Relaxed crystal structures

Ti2VC3 (I4/mmm), relaxed in r2SCAN:
{"group": "I4/mmm", "cell": {"a": 3.019, "c": 12.764}, "sites": [["V", "2a", 0, 0, 0], ["Ti", "4e", 0, 0, 0.3344], ["C", "2b", 0, 0, 0.5], ["C", "4e", 0, 0, 0.1634]]}

Ti2VC3 (I4/mmm), relaxed in PBE:
{"group": "I4/mmm", "cell": {"a": 3.024, "c": 12.787}, "sites": [["V", "2a", 0, 0, 0], ["Ti", "4e", 0, 0, 0.3343], ["C", "2b", 0, 0, 0.5], ["C", "4e", 0, 0, 0.1635]]}

TiBe2C2 (I4/mmm), relaxed in r2SCAN:
{"group": "I4/mmm", "cell": {"a": 3.046, "c": 8.036}, "sites": [["Ti", "2a", 0, 0, 0], ["Be", "4d", 0, 0.5, 0.25], ["C", "4e", 0, 0, 0.394]]}
